Relaxed point defects in NaGaMg2Te4 (I-42m)

Each is one defect in a periodic cell, named by the atoms that it adds and removes. Nearby atoms may have rearranged, and its site needn't be the most stable one. Unless it was free, the lattice is the bulk crystal's, which may come from another functional.

Mg in place of one Te atom (Ga6Mg13Na6Te23, charge +2), relaxed in r2SCAN+rVV10:
48
Lattice="-10.1338 3.3779 -5.8614 -3.3779 10.1338 5.8614 3.3779 10.1338 -5.8614" pbc="T T T"
Na -6.547 13.76 -11.165
Mg -6.812 9.95 -8.908
Mg -7.253 17.367 -8.557
Mg -2.988 12.97 -8.475
Te -8.13 14.936 -7.722
Te -5.279 11.9 -7.494
Te -8.275 8.104 -7.41
Ga -6.774 13.466 -5.97
Na -3.385 10.096 -5.862
Ga -6.785 20.239 -5.767
Ga -7.166 6.348 -5.748
Na -3.408 16.861 -5.391
Te -5.317 8.236 -4.552
Te -8.389 11.922 -4.617
Te 1.528 8.213 -4.459
Te -8.316 18.568 -4.523
Te -1.589 12.071 -4.447
Te -5.404 14.96 -4.355
Mg -6.99 6.563 -3.077
Mg -3.372 6.841 -3.103
Mg -0.056 10.092 -3.134
Mg -6.735 10.216 -3.147
Mg -10.14 13.429 -3.02
Mg -3.468 13.52 -2.94
Mg -6.911 16.808 -2.846
Mg -0.067 17.031 -2.782
Mg -3.272 20.184 -2.773
Te -5.042 5.021 -1.582
Te -8.48 8.522 -1.577
Te -1.916 8.676 -1.633
Te -4.953 11.633 -1.56
Te -8.771 15.262 -1.461
Te -1.885 15.328 -1.531
Te -4.948 18.335 -1.518
Te -1.809 1.882 -1.346
Te -11.627 11.707 -1.335
Na 0.003 6.735 -0.452
Na -0.034 13.268 -0.238
Ga -3.392 10.161 -0.072
Na -6.757 13.541 -0.135
Ga -3.416 16.819 -0.029
Ga -3.352 3.425 0.062
Te -1.968 5.225 1.341
Te -8.395 11.493 1.419
Te -1.872 11.613 1.448
Te -4.853 8.674 1.506
Te -4.947 15.321 1.461
Mg -3.406 13.47 2.863

Mg in place of one Te atom (Ga6Mg13Na6Te23, charge -2), relaxed in r2SCAN+rVV10:
48
Lattice="-10.1338 3.3779 -5.8614 -3.3779 10.1338 5.8614 3.3779 10.1338 -5.8614" pbc="T T T"
Mg -6.826 10.188 -8.942
Mg -3.435 13.413 -8.813
Mg -6.755 16.838 -8.785
Te -8.319 8.293 -7.645
Te -5.236 11.847 -7.327
Te -8.309 14.934 -7.314
Ga -7.263 6.167 -6.242
Ga -6.761 13.405 -5.87
Na -10.057 16.95 -5.834
Na -3.335 16.88 -5.774
Na -3.434 10.024 -5.653
Na -9.582 4.045 -5.23
Te -5.497 8.026 -4.557
Te 1.531 8.434 -4.524
Te -8.33 11.816 -4.486
Te -5.179 14.918 -4.395
Te -8.205 18.894 -4.43
Te -1.495 11.955 -4.327
Mg -7.405 6.077 -3.541
Mg -10.11 13.465 -3.082
Mg -6.67 16.954 -3.123
Mg -3.583 6.715 -3.018
Mg -6.776 9.979 -3.031
Mg -0.077 10.051 -2.884
Mg -3.332 13.432 -2.89
Mg 0.052 17.134 -2.59
Te -8.546 15.391 -1.9
Te -5.008 4.821 -1.546
Te -1.948 8.45 -1.496
Te -8.626 8.592 -1.462
Te -4.956 11.555 -1.549
Te -4.912 18.484 -1.53
Te -1.893 15.413 -1.442
Te -1.61 1.93 -1.233
Te -11.581 11.974 -1.212
Na -6.855 13.573 -0.246
Na -0.076 6.456 -0.036
Ga -3.416 10.064 -0.025
Ga -3.441 16.94 0.006
Ga -9.927 10.301 0.07
Ga -3.296 3.604 0.167
Te -1.884 11.644 1.37
Te -5.03 15.387 1.403
Te -4.896 8.628 1.599
Te -8.377 11.76 1.633
Te -1.875 5.076 1.948
Mg -3.462 13.52 2.817
Mg -6.567 10.274 3.167

Mg in place of one Te atom (Ga6Mg13Na6Te23, charge +1, atomic moments summing to 0.4 μB), relaxed in r2SCAN+rVV10:
48
Lattice="-10.1338 3.3779 -5.8614 -3.3779 10.1338 5.8614 3.3779 10.1338 -5.8614" pbc="T T T"
Na -6.469 13.843 -10.984
Mg -6.826 9.978 -8.964
Mg -3.149 13.163 -8.488
Mg -7.092 17.216 -8.502
Te -8.203 14.893 -7.62
Te -8.309 8.153 -7.515
Te -5.31 11.864 -7.455
Ga -7.234 6.292 -5.907
Na -3.384 10.069 -5.856
Ga -6.804 13.413 -5.932
Na -3.422 16.875 -5.446
Te -5.385 8.164 -4.587
Te -8.406 11.869 -4.565
Te 1.506 8.244 -4.492
Te -1.54 12.042 -4.467
Te -8.274 18.654 -4.54
Te -5.369 14.917 -4.373
Mg -7.096 6.409 -3.17
Mg -3.445 6.798 -3.101
Mg -6.731 10.146 -3.128
Mg -0.091 10.065 -3.111
Mg -10.171 13.445 -3.038
Mg -3.412 13.483 -2.97
Mg -6.87 16.831 -2.939
Mg -0.002 17.058 -2.764
Mg -3.237 20.262 -2.755
Te -1.945 8.611 -1.632
Te -4.947 11.617 -1.582
Te -8.722 15.284 -1.58
Te -1.886 15.357 -1.561
Te -4.933 18.355 -1.567
Te -4.997 5 -1.476
Te -8.478 8.569 -1.485
Te -1.679 1.843 -1.283
Te -11.668 11.835 -1.268
Na -0.036 6.683 -0.378
Na -0.006 13.377 -0.215
Na -6.805 13.509 -0.165
Ga -3.4 10.136 -0.086
Ga -3.435 16.829 -0.053
Ga -3.283 3.451 0.038
Ga -10.101 10.195 0.048
Te -1.862 11.633 1.372
Te -4.99 15.32 1.418
Te -1.873 5.142 1.501
Te -4.856 8.672 1.518
Te -8.444 11.605 1.534
Mg -3.429 13.458 2.816

Mg in place of one Te atom (Ga6Mg13Na6Te23, charge -1, atomic moments summing to 0.3 μB), loosely relaxed in r2SCAN+rVV10:
48
Lattice="-10.1338 3.3779 -5.8614 -3.3779 10.1338 5.8614 3.3779 10.1338 -5.8614" pbc="T T T"
Mg -6.801 10.216 -8.955
Mg -3.374 13.427 -8.634
Mg -6.798 16.861 -8.611
Te -8.328 8.326 -7.696
Te -5.232 11.834 -7.274
Te -8.336 14.945 -7.249
Ga -7.327 6.218 -6.288
Ga -6.759 13.4 -5.837
Na -3.358 16.891 -5.759
Na -10.095 16.942 -5.721
Na -3.461 9.969 -5.597
Na -9.574 3.951 -5.25
Te -5.52 7.959 -4.484
Te 1.555 8.447 -4.539
Te -8.326 11.82 -4.454
Te -5.196 14.936 -4.376
Te -8.189 18.899 -4.42
Te -1.481 11.972 -4.345
Mg -7.457 6.023 -3.588
Mg -10.126 13.467 -3.086
Mg -6.689 16.952 -3.086
Mg -3.515 6.703 -2.989
Mg -6.763 9.984 -3.017
Mg -0.029 10.067 -2.904
Mg -3.319 13.482 -2.897
Mg 0.056 17.058 -2.713
Te -8.605 15.409 -1.88
Te -4.922 11.566 -1.594
Te -1.926 8.51 -1.532
Te -4.918 18.492 -1.527
Te -4.865 4.844 -1.379
Te -8.62 8.65 -1.407
Te -1.849 15.406 -1.447
Te -1.629 1.903 -1.258
Te -11.623 11.918 -1.285
Na -6.846 13.568 -0.314
Na -0.044 6.555 -0.128
Ga -3.417 10.082 -0.041
Ga -3.411 16.958 -0.024
Ga -9.989 10.339 0.073
Ga -3.252 3.446 0.156
Te -5.029 15.395 1.339
Te -1.924 11.639 1.406
Te -4.897 8.634 1.57
Te -8.419 11.797 1.598
Te -1.839 4.993 1.75
Mg -3.49 13.559 2.789
Mg -6.615 10.257 3.1

Ga in place of one Te atom (Ga7Mg12Na6Te23, charge +1), loosely relaxed in r2SCAN+rVV10:
48
Lattice="-10.1338 3.3779 -5.8614 -3.3779 10.1338 5.8614 3.3779 10.1338 -5.8614" pbc="T T T"
Mg -6.84 10.062 -8.885
Mg -6.959 17.181 -8.379
Mg -2.945 12.971 -8.177
Te -8.333 8.201 -7.492
Te -8.224 14.954 -7.454
Te -5.28 11.876 -7.341
Ga -7.181 6.229 -6.087
Na -10.091 16.866 -5.866
Ga -6.751 13.474 -5.848
Na -3.426 16.923 -5.778
Na -3.545 9.928 -5.635
Na -9.809 3.747 -5.295
Te 1.554 8.33 -4.464
Te -8.352 11.896 -4.523
Te -1.54 11.99 -4.468
Te -5.238 14.993 -4.367
Te -8.238 18.818 -4.436
Te -5.565 7.964 -4.337
Ga -7.507 6.151 -3.484
Mg -10.154 13.477 -3.08
Mg -3.404 6.726 -3.01
Mg -0.044 10.096 -3.026
Mg -6.774 10.156 -3.024
Mg -6.728 16.954 -2.997
Mg -3.313 13.535 -2.944
Te -8.642 15.373 -1.764
Te -1.912 8.597 -1.601
Te -4.883 11.629 -1.628
Te -1.826 15.407 -1.494
Te -4.925 18.483 -1.488
Te -4.869 4.949 -1.385
Te -8.58 8.791 -1.37
Te -1.691 1.861 -1.338
Te -11.687 11.899 -1.331
Na -6.76 13.586 -0.306
Na -0.052 6.674 -0.231
Ga -3.408 10.123 -0.081
Ga -3.389 16.922 -0.041
Ga -3.268 3.395 0.079
Ga -10.136 10.343 0.079
Te -1.895 11.644 1.38
Te -4.972 15.37 1.362
Te -4.89 8.63 1.474
Te -8.419 11.751 1.494
Te -1.835 5.014 1.578
Mg -3.441 13.518 2.799
Mg -3.355 6.915 3.05
Mg -6.629 10.166 3.02

Ga in place of one Te atom (Ga7Mg12Na6Te23, charge -1), relaxed in r2SCAN+rVV10:
48
Lattice="-10.1338 3.3779 -5.8614 -3.3779 10.1338 5.8614 3.3779 10.1338 -5.8614" pbc="T T T"
Mg -6.768 10.202 -8.816
Te -8.299 8.278 -7.552
Te -8.162 15.029 -7.445
Te -5.114 11.925 -7.328
Ga -7.234 6.245 -6.146
Ga -6.678 13.492 -5.924
Na -10.018 16.896 -5.863
Ga 0.127 13.483 -5.695
Na -3.646 9.875 -5.493
Na -9.759 3.783 -5.225
Te -8.282 11.931 -4.527
Te 1.534 8.368 -4.416
Te -1.513 11.925 -4.351
Te -5.154 15.045 -4.426
Te -8.238 18.884 -4.387
Te -5.705 7.78 -4.168
Ga -7.802 5.692 -3.828
Mg -10.114 13.493 -3.078
Mg -6.675 16.976 -3.05
Mg -9.989 6.9 -2.982
Mg -6.831 10.075 -2.991
Mg -6.642 3.471 -2.931
Mg -3.457 6.661 -2.916
Mg -0.002 10.115 -2.862
Mg -3.305 13.543 -2.949
Mg -3.288 20.334 -2.769
Te -8.606 15.424 -1.803
Te -4.891 11.601 -1.645
Te -1.906 8.541 -1.519
Te -8.687 8.8 -1.391
Te -1.843 15.421 -1.435
Te -4.955 18.497 -1.411
Te -1.637 1.83 -1.27
Te -4.761 4.797 -1.337
Te -11.674 11.936 -1.317
Na -6.824 13.546 -0.287
Na -6.749 6.784 -0.239
Na -0.041 6.593 -0.066
Ga -3.434 10.1 -0.05
Ga -3.408 16.928 0.025
Ga -10.091 10.365 0.102
Te -1.896 11.653 1.377
Te -4.999 15.349 1.394
Te -4.966 8.618 1.488
Te -8.431 11.761 1.572
Te -1.902 4.989 1.712
Mg -3.436 13.526 2.845
Mg -3.376 6.942 3.092

Ga in place of one Te atom (Ga7Mg12Na6Te23, charge +2, atomic moments summing to 0.5 μB), relaxed in r2SCAN+rVV10:
48
Lattice="-10.1338 3.3779 -5.8614 -3.3779 10.1338 5.8614 3.3779 10.1338 -5.8614" pbc="T T T"
Na -6.608 13.729 -11.156
Mg -6.767 10.039 -8.914
Mg -7.182 17.337 -8.415
Mg -2.954 12.892 -8.185
Te -8.128 14.917 -7.639
Te -8.364 8.232 -7.483
Te -5.281 11.82 -7.291
Ga -6.9 6.665 -6.044
Ga -6.766 13.487 -5.878
Ga -6.741 20.332 -5.778
Na -3.389 10.02 -5.627
Na -3.388 16.872 -5.62
Te -8.402 11.992 -4.498
Te -1.523 12.09 -4.46
Te -8.282 18.666 -4.5
Te -5.401 8.172 -4.355
Te 1.494 8.228 -4.404
Te -5.318 15.001 -4.349
Ga -7.258 6.253 -3.331
Mg -0.069 10.12 -3.083
Mg -3.349 6.709 -3.044
Mg -6.825 10.243 -3.032
Mg -10.235 13.488 -3.004
Mg -3.382 13.546 -2.949
Mg -6.787 16.914 -2.917
Mg -3.255 20.244 -2.797
Te -1.94 8.642 -1.652
Te -4.907 11.639 -1.611
Te -8.681 15.318 -1.578
Te -4.942 4.967 -1.49
Te -1.841 15.384 -1.532
Te -4.933 18.424 -1.464
Te -8.523 8.639 -1.448
Te -1.722 1.864 -1.329
Te -11.671 11.805 -1.28
Na -0.01 6.824 -0.293
Na 0.025 13.368 -0.192
Na -6.769 13.499 -0.183
Ga -3.418 10.13 -0.091
Ga -3.276 3.464 0.032
Ga -3.401 16.845 -0.041
Te -1.869 5.167 1.442
Te -1.869 11.642 1.355
Te -4.95 15.295 1.388
Te -4.875 8.658 1.489
Te -8.435 11.613 1.508
Mg -3.427 13.437 2.802
Mg -3.383 6.927 3.055

Ga in place of one Te atom (Ga7Mg12Na6Te23, charge -2, atomic moments summing to 0.4 μB), relaxed in r2SCAN+rVV10:
48
Lattice="-10.1338 3.3779 -5.8614 -3.3779 10.1338 5.8614 3.3779 10.1338 -5.8614" pbc="T T T"
Na -6.697 13.887 -11.022
Mg -3.723 13.229 -9.144
Mg -6.861 10.027 -8.935
Mg -6.683 16.845 -8.643
Te -8.316 8.221 -7.485
Te -5.38 11.847 -7.428
Te -8.311 14.874 -7.413
Na -3.057 10.408 -6.161
Ga -6.854 13.374 -5.871
Ga -6.771 6.812 -5.797
Na -3.307 16.757 -5.653
Te -5.065 8.63 -4.761
Te -8.263 18.687 -4.475
Te 1.44 8.264 -4.446
Te -1.422 12.107 -4.372
Te -5.273 14.851 -4.38
Te -8.361 11.866 -4.336
Ga -7.918 5.617 -4.017
Mg -3.614 6.859 -3.205
Mg -6.652 10.064 -2.99
Mg -0.177 10.071 -2.997
Mg -6.758 16.813 -3.013
Mg -3.37 13.348 -2.917
Mg -10.116 13.511 -2.863
Mg 0.182 16.978 -2.638
Te -5.751 5.288 -2.313
Te -4.861 18.329 -1.603
Te -1.944 8.449 -1.535
Te -8.588 15.401 -1.521
Te -1.921 15.373 -1.532
Te -8.446 8.578 -1.381
Te -4.941 11.613 -1.37
Te -1.682 1.834 -1.317
Te -11.608 11.872 -1.105
Ga -3.459 3.931 -0.251
Na 0.017 13.493 -0.221
Na -0.071 6.563 0.003
Ga -3.335 10.046 -0.002
Ga -3.463 16.805 -0.001
Ga -9.994 10.117 0.051
Na -6.891 13.496 0.068
Te -1.764 11.606 1.397
Te -4.978 15.323 1.536
Te -4.758 8.509 1.568
Te -8.498 11.506 1.701
Te -1.758 4.959 1.886
Mg -3.386 13.369 2.895
Mg -6.468 10.085 3.114

Mg in place of one Na atom (Ga16Mg33Na15Te64, charge +1), relaxed in r2SCAN+rVV10:
128
Lattice="0 -13.5118 -11.7228 -13.5118 0 -11.7228 13.5118 0 -11.7228" pbc="T T T"
Mg -0.026 -10.164 -32.177
Te -1.534 -11.997 -30.719
Na -3.393 -10.118 -29.239
Na 3.391 -10.117 -29.213
Te -5.264 -11.99 -27.774
Te 1.53 -12.003 -27.781
Te -1.529 -8.258 -27.763
Mg 6.776 -10.194 -26.372
Mg -0.005 -10.143 -26.359
Mg 3.34 -6.759 -26.386
Mg -3.419 -6.758 -26.334
Te -8.636 -11.705 -24.95
Te 4.907 -11.672 -24.918
Te -1.878 -11.646 -24.924
Te -4.956 -8.583 -24.866
Te 1.867 -8.63 -24.933
Te -1.843 -4.889 -24.942
Na 0.01 -6.775 -23.466
Na 6.755 -13.51 -23.411
Ga 10.195 -10.212 -23.369
Ga -3.399 -10.126 -23.436
Ga 3.399 -10.133 -23.43
Ga 3.307 -3.331 -23.388
Mg -0.009 -0.019 -23.445
Na -6.752 -6.76 -23.19
Te -11.782 -11.79 -22.002
Te -4.905 -11.672 -21.953
Te 1.865 -11.654 -21.955
Te -1.86 -8.609 -21.956
Te 4.942 -8.581 -21.993
Te -1.74 -1.745 -21.992
Te 8.634 -11.695 -21.906
Te -8.735 -8.74 -21.937
Te 1.817 -4.898 -21.938
Te -4.789 -4.795 -21.912
Mg -6.79 -10.188 -20.525
Mg -0.004 -10.139 -20.527
Mg 6.766 -10.115 -20.517
Mg 3.398 -6.753 -20.529
Mg 10.095 -6.769 -20.524
Mg -3.346 -6.746 -20.503
Mg -6.747 -3.363 -20.496
Mg 0.003 -3.386 -20.452
Mg 6.744 -3.421 -20.544
Mg 3.365 -0.034 -20.467
Mg -3.37 -0.008 -20.435
Te -1.528 -12.005 -19.104
Te 5.256 -12.004 -19.108
Te -5.278 -8.267 -19.147
Te 1.511 -8.26 -19.11
Te -8.262 -5.292 -19.134
Te 5.226 -5.239 -19.062
Te -8.308 -12.003 -19.036
Te -12.004 -8.312 -19.032
Te 8.276 -8.289 -19.046
Te -1.54 -5.218 -19.01
Te -5.215 -1.549 -19.011
Te 1.523 -1.541 -19.015
Na -3.409 -10.115 -17.686
Ga 6.753 -13.5 -17.574
Na 3.388 -10.123 -17.647
Ga -6.763 -6.784 -17.589
Ga 0.016 -6.766 -17.572
Ga 6.745 -6.764 -17.572
Ga 13.472 -6.761 -17.581
Na 10.111 -3.395 -17.579
Ga 6.756 -0.041 -17.591
Na 3.393 -3.4 -17.524
Ga 0.006 -0.012 -17.533
Na -3.403 -3.408 -17.447
Te 1.53 -11.986 -16.154
Te -5.21 -11.995 -16.145
Te -1.536 -8.318 -16.13
Te 5.218 -8.294 -16.098
Te 1.528 -5.271 -16.052
Te -11.991 -5.226 -16.133
Te 8.266 -5.244 -16.083
Te -8.304 -1.539 -16.127
Te -1.515 -1.528 -16.05
Te 5.258 -1.537 -16.057
Te -8.248 -8.276 -16.035
Te -5.277 -5.291 -16.035
Mg 0.008 -10.157 -14.704
Mg -6.787 -3.372 -14.655
Mg 6.734 -10.116 -14.621
Mg -3.364 -6.804 -14.649
Mg 3.398 -6.781 -14.618
Mg 0.007 -3.398 -14.632
Mg 6.749 -3.419 -14.615
Mg -3.386 -0.001 -14.637
Mg 3.387 -0.02 -14.63
Te -1.746 -11.782 -13.152
Te -4.798 -8.75 -13.224
Te 1.816 -8.644 -13.224
Te -1.867 -4.929 -13.225
Te -8.738 -4.811 -13.243
Te -4.901 -1.889 -13.23
Te 1.874 -1.889 -13.199
Te -11.782 -1.755 -13.16
Te 8.611 -1.837 -13.215
Te 4.937 -4.963 -13.142
Na -6.766 -6.773 -11.944
Ga 3.301 -10.221 -11.78
Ga 10.189 -3.315 -11.763
Na -0.016 -6.771 -11.715
Ga -3.396 -3.42 -11.731
Ga 3.391 -3.411 -11.708
Na -6.735 -0.02 -11.741
Na -0.011 -0.02 -11.72
Te -4.949 -4.962 -10.296
Te -1.835 -8.635 -10.199
Te 1.845 -4.916 -10.223
Te -1.879 -1.894 -10.245
Te 4.899 -1.875 -10.221
Te -8.625 -1.841 -10.228
Mg 3.331 -6.799 -8.795
Mg -0.018 -3.396 -8.795
Mg -3.385 -0.027 -8.805
Mg 3.372 -0.013 -8.796
Te -1.55 -5.255 -7.369
Te -5.258 -1.55 -7.386
Te 1.516 -1.542 -7.368
Na 3.409 -3.419 -5.943
Ga -0.002 -0.006 -5.898
Te -1.523 -1.521 -4.405
Mg -0.02 -3.383 -2.976
Mg -3.382 -0.019 -2.968
Mg 3.359 0.001 -2.983

Mg in place of one Ga atom (Ga15Mg33Na16Te64, charge -1), relaxed in r2SCAN+rVV10:
128
Lattice="0 -13.5118 -11.7228 -13.5118 0 -11.7228 13.5118 0 -11.7228" pbc="T T T"
Te -1.589 -11.931 -30.889
Na -3.356 -10.189 -29.271
Na 3.372 -10.181 -29.318
Ga 0.001 -6.791 -29.305
Te -5.238 -12.032 -27.774
Te -1.499 -8.298 -27.785
Te 1.583 -11.934 -27.735
Mg 10.123 -13.509 -26.38
Mg -6.751 -10.148 -26.372
Mg -3.368 -6.773 -26.376
Mg 0.005 -3.391 -26.378
Mg 3.377 -13.451 -26.342
Mg 0.07 -10.142 -26.338
Te -8.625 -11.656 -24.945
Te -1.867 -11.657 -24.947
Te 4.947 -11.644 -24.879
Te -4.899 -8.621 -24.929
Te 1.878 -8.575 -24.875
Te -1.864 -4.9 -24.942
Ga -3.37 -10.153 -23.451
Na -6.761 -13.483 -23.45
Ga -10.151 -10.151 -23.443
Ga 3.403 -10.121 -23.425
Na -6.764 -6.773 -23.443
Na -0.033 -6.768 -23.442
Na 6.754 -6.772 -23.448
Ga -3.375 -3.378 -23.439
Na -0.018 -0.018 -23.412
Te -11.657 -11.654 -21.951
Te 1.861 -11.656 -21.961
Te 8.556 -11.635 -22.023
Te -8.621 -8.623 -21.963
Te 1.876 -4.953 -22.021
Te -4.908 -4.909 -21.964
Te -4.896 -11.658 -21.947
Te -1.864 -8.627 -21.947
Te 4.912 -8.603 -21.916
Te -1.882 -1.875 -21.933
Mg 10.119 -13.439 -20.554
Mg 13.44 -10.135 -20.552
Mg 0.068 -3.384 -20.558
Mg 3.372 -0.074 -20.563
Mg 3.38 -13.508 -20.512
Mg -6.768 -10.148 -20.518
Mg 0.008 -10.135 -20.514
Mg 6.766 -10.132 -20.496
Mg -10.15 -6.779 -20.51
Mg -3.371 -6.752 -20.518
Mg 10.126 -6.784 -20.494
Mg 3.379 -6.746 -20.502
Mg 6.736 -3.39 -20.503
Te 1.58 -1.588 -19.167
Te -8.282 -12.03 -19.117
Te -1.522 -11.999 -19.079
Te 5.235 -11.991 -19.064
Te -12.01 -8.304 -19.094
Te -5.237 -8.282 -19.095
Te 1.526 -8.28 -19.067
Te -8.277 -5.247 -19.098
Te -1.49 -5.241 -19.113
Te -5.242 -1.493 -19.109
Te 8.289 -8.302 -19.022
Te 5.223 -5.231 -19.032
Na -3.395 -10.147 -17.582
Na 3.374 -10.141 -17.568
Ga -6.752 -6.757 -17.602
Ga -0.002 -6.752 -17.584
Ga 6.755 -6.764 -17.565
Na -10.133 -3.402 -17.588
Na -3.35 -3.352 -17.643
Na 3.33 -3.362 -17.565
Na 10.126 -3.402 -17.58
Ga -6.751 -0.008 -17.578
Mg -0.007 -0.006 -17.588
Ga 6.733 -0.015 -17.59
Te -5.252 -12 -16.103
Te 1.511 -12.002 -16.086
Te -8.282 -8.288 -16.133
Te -1.533 -8.281 -16.107
Te 5.232 -8.282 -16.072
Te -11.992 -5.253 -16.099
Te -5.216 -5.218 -16.147
Te 1.486 -5.237 -16.06
Te 8.271 -5.245 -16.069
Te -8.282 -1.537 -16.1
Te 5.217 -1.508 -16.073
Te -1.595 -1.596 -16.017
Mg -6.769 -10.135 -14.667
Mg -0.017 -10.135 -14.654
Mg -10.13 -6.777 -14.667
Mg -3.382 -6.739 -14.673
Mg 3.366 -6.749 -14.653
Mg -6.738 -3.387 -14.669
Mg 6.739 -3.372 -14.655
Mg -10.135 -0.017 -14.651
Mg -0.078 -3.383 -14.619
Mg -3.38 -0.083 -14.611
Te -4.914 -8.598 -13.26
Te -8.593 -4.925 -13.257
Te -1.871 -11.655 -13.209
Te 1.86 -8.627 -13.228
Te 4.899 -4.907 -13.205
Te -11.653 -1.873 -13.207
Te 1.867 -1.881 -13.231
Te 8.615 -1.87 -13.224
Te -1.878 -4.952 -13.149
Te -4.946 -1.887 -13.142
Ga -10.108 -3.413 -11.75
Na 0.004 -0.017 -11.753
Ga -3.405 -10.111 -11.747
Na 0.033 -6.768 -11.731
Ga -3.406 -3.417 -11.693
Ga 3.365 -3.382 -11.728
Na 6.751 -0.046 -11.721
Te -1.877 -8.569 -10.297
Te -8.569 -1.883 -10.3
Te -4.921 -4.932 -10.188
Te 1.857 -4.906 -10.223
Te -1.866 -1.876 -10.231
Te 4.885 -1.87 -10.224
Mg -0.009 -3.394 -8.788
Mg 6.76 -3.374 -8.794
Mg -3.386 -0.017 -8.791
Te 1.519 -1.528 -7.354
Te -1.52 -5.258 -7.344
Te -5.242 -1.537 -7.346
Ga -0.004 -0.009 -5.862
Te -1.526 -1.529 -4.369

Na in place of one Mg atom (Ga16Mg31Na17Te64, charge -1), relaxed in r2SCAN+rVV10:
128
Lattice="0 -13.5118 -11.7228 -13.5118 0 -11.7228 13.5118 0 -11.7228" pbc="T T T"
Na -0.017 -10.152 -32.225
Te -1.647 -12.099 -30.729
Na 3.351 -10.156 -29.285
Na -3.353 -10.112 -29.306
Te -5.223 -11.992 -27.838
Te 1.472 -12.034 -27.832
Te -1.484 -8.246 -27.834
Mg -10.134 -13.502 -26.356
Mg 10.126 -13.487 -26.358
Mg -0.006 -10.139 -26.411
Mg 6.723 -10.142 -26.394
Te -8.555 -11.65 -24.99
Te 1.855 -8.624 -24.953
Te -1.86 -11.655 -24.943
Te 4.878 -11.67 -24.946
Te -4.885 -8.603 -24.946
Te -1.867 -4.897 -24.941
Ga -10.107 -10.207 -23.45
Ga -3.38 -10.138 -23.452
Ga 3.373 -10.136 -23.453
Na -0.003 -6.762 -23.471
Na 6.764 -13.496 -23.438
Na -6.773 -6.779 -23.441
Na 6.746 -6.754 -23.443
Ga 3.368 -3.383 -23.448
Te -11.588 -11.761 -22.044
Te -4.903 -11.655 -21.955
Te 1.853 -11.658 -21.958
Te 8.602 -11.642 -21.96
Te -8.613 -8.633 -21.964
Te -1.859 -8.613 -21.959
Te 4.89 -8.619 -21.952
Te -4.91 -4.913 -21.963
Te 1.842 -4.906 -21.963
Te -1.881 -1.863 -21.959
Mg -6.774 -10.138 -20.512
Mg -0.003 -10.135 -20.515
Mg 6.765 -10.134 -20.51
Mg -10.095 -6.754 -20.481
Mg -3.389 -6.764 -20.513
Mg 3.371 -6.752 -20.518
Mg -0.011 -3.371 -20.521
Mg 6.742 -3.368 -20.509
Mg 3.361 -0.018 -20.542
Te -8.291 -12.004 -19.079
Te -1.525 -11.991 -19.072
Te 5.229 -11.989 -19.067
Te -5.237 -8.286 -19.066
Te 1.519 -8.279 -19.071
Te 8.273 -8.261 -19.075
Te -8.246 -5.222 -19.058
Te -1.525 -5.245 -19.081
Te 5.224 -5.231 -19.073
Te -5.271 -1.55 -19.063
Te 1.492 -1.526 -19.074
Te -11.884 -8.201 -19.012
Na -3.393 -10.148 -17.563
Na 3.369 -10.142 -17.562
Ga -6.746 -6.759 -17.567
Ga -0.007 -6.76 -17.578
Ga 6.753 -6.753 -17.591
Ga -13.432 -6.728 -17.594
Na -3.385 -3.389 -17.584
Na 3.356 -3.36 -17.6
Ga -6.765 -0.004 -17.575
Ga -0.091 -0.047 -17.586
Ga 6.739 -0.003 -17.592
Te -5.258 -12.001 -16.092
Te 1.507 -11.994 -16.08
Te -8.29 -8.274 -16.102
Te -1.525 -8.281 -16.088
Te 5.238 -8.271 -16.099
Te -5.228 -5.238 -16.076
Te 1.525 -5.243 -16.095
Te 8.276 -5.232 -16.099
Te -8.287 -1.52 -16.082
Te 5.225 -1.525 -16.095
Te -11.993 -5.179 -16.048
Te -1.529 -1.591 -16.033
Mg 6.785 -10.125 -14.685
Mg 10.153 -6.759 -14.68
Mg -10.144 -6.747 -14.665
Mg 6.752 -3.377 -14.657
Mg -3.378 -0.007 -14.666
Mg 3.347 -0.004 -14.671
Mg -0.008 -10.134 -14.622
Mg -3.382 -6.767 -14.627
Mg 3.375 -6.769 -14.646
Mg -6.76 -3.377 -14.648
Mg 0.001 -3.415 -14.618
Mg 13.499 -3.353 -14.634
Te -4.963 -8.614 -13.257
Te -1.903 -11.61 -13.201
Te 1.89 -8.646 -13.215
Te -8.617 -4.902 -13.213
Te -1.861 -4.918 -13.18
Te 4.901 -4.903 -13.216
Te -4.905 -1.85 -13.211
Te 1.864 -1.876 -13.21
Te 8.608 -1.858 -13.215
Te -11.661 -1.848 -13.201
Na -0.039 -13.496 -11.742
Ga -3.418 -10.054 -11.71
Na 0.024 -6.788 -11.718
Ga -3.383 -3.373 -11.723
Ga 3.382 -3.388 -11.713
Ga 10.126 -3.385 -11.724
Na -6.775 -0.012 -11.711
Na 0.007 -0.009 -11.744
Te -1.954 -8.504 -10.287
Te -4.932 -4.865 -10.238
Te 1.878 -4.908 -10.225
Te -8.618 -1.881 -10.23
Te -1.853 -1.855 -10.235
Te 4.903 -1.853 -10.235
Mg -3.401 -6.715 -8.816
Mg 0.004 -3.395 -8.797
Mg 6.752 -3.385 -8.799
Mg -3.38 -0.004 -8.795
Mg 3.379 0 -8.789
Mg 10.086 -0.023 -8.772
Te 1.515 -1.519 -7.353
Te -1.503 -5.235 -7.35
Te -5.237 -1.522 -7.348
Na -3.362 -3.391 -5.878
Na 3.382 -3.376 -5.862
Ga -0.004 -0.002 -5.855
Te -1.54 -1.507 -4.364
